Relaxed surfaces of WAs2 (C2/m)

Miller indices refer to the conventional cell with roughly a = 9.1 Å, b = 3.3 Å, c = 7.7 Å, beta = 119.4°. A slab's termination, or an adsorbate's site, needn't be the most stable one. Unless it was free, the lattice is the bulk crystal's, which may come from another functional.

A (20-1) slab with S added as an adsorbate (As16SW8), relaxed in RPBE with the first 12 atoms held:
25
Lattice="6.745 0 0 1.6862 6.8413 0 0 0 22.0729" pbc="T T F"
As 3.373 0.959 6.04
As 6.745 0.959 6.04
As 1.686 4.133 6.256
As 5.059 4.133 6.256
W 3.373 5.999 7.15
W 6.745 5.999 7.15
W 1.686 1.923 7.962
W 5.059 1.923 7.962
As 3.373 3.831 8.556
As 6.745 3.831 8.556
As 1.686 6.801 8.93
As 5.058 6.801 8.93
As 1.683 1.658 10.64
As 5.06 1.661 10.648
As 3.376 4.618 11.025
As 6.741 4.658 10.98
W 1.706 6.558 11.615
W 5.036 6.575 11.615
W 6.744 2.457 12.423
W 3.367 2.449 12.456
As 1.581 4.386 13.299
As 5.164 4.388 13.313
As 1.654 0.661 13.552
As 5.086 0.671 13.557
S 3.373 3.686 14.664

A (20-1) slab with S added as an adsorbate (As16SW8), relaxed in RPBE with the first 12 atoms held:
25
Lattice="6.745 0 0 1.6862 6.8413 0 0 0 22.0729" pbc="T T F"
As 3.373 0.959 6.04
As 6.745 0.959 6.04
As 1.686 4.133 6.256
As 5.059 4.133 6.256
W 3.373 5.999 7.15
W 6.745 5.999 7.15
W 1.686 1.923 7.962
W 5.059 1.923 7.962
As 3.373 3.831 8.556
As 6.745 3.831 8.556
As 1.686 6.801 8.93
As 5.058 6.801 8.93
As 5.039 1.649 10.664
As 1.701 1.693 10.72
As 3.366 4.631 10.979
As 6.759 4.58 11
W 1.627 6.549 11.547
W 5.13 6.519 11.6
W 3.367 2.542 12.534
W 6.753 2.467 12.519
As 5.107 4.308 13.289
As 1.624 4.496 13.293
As 5.043 0.617 13.548
As 3.373 6.587 13.549
S 1.705 1.943 14.264
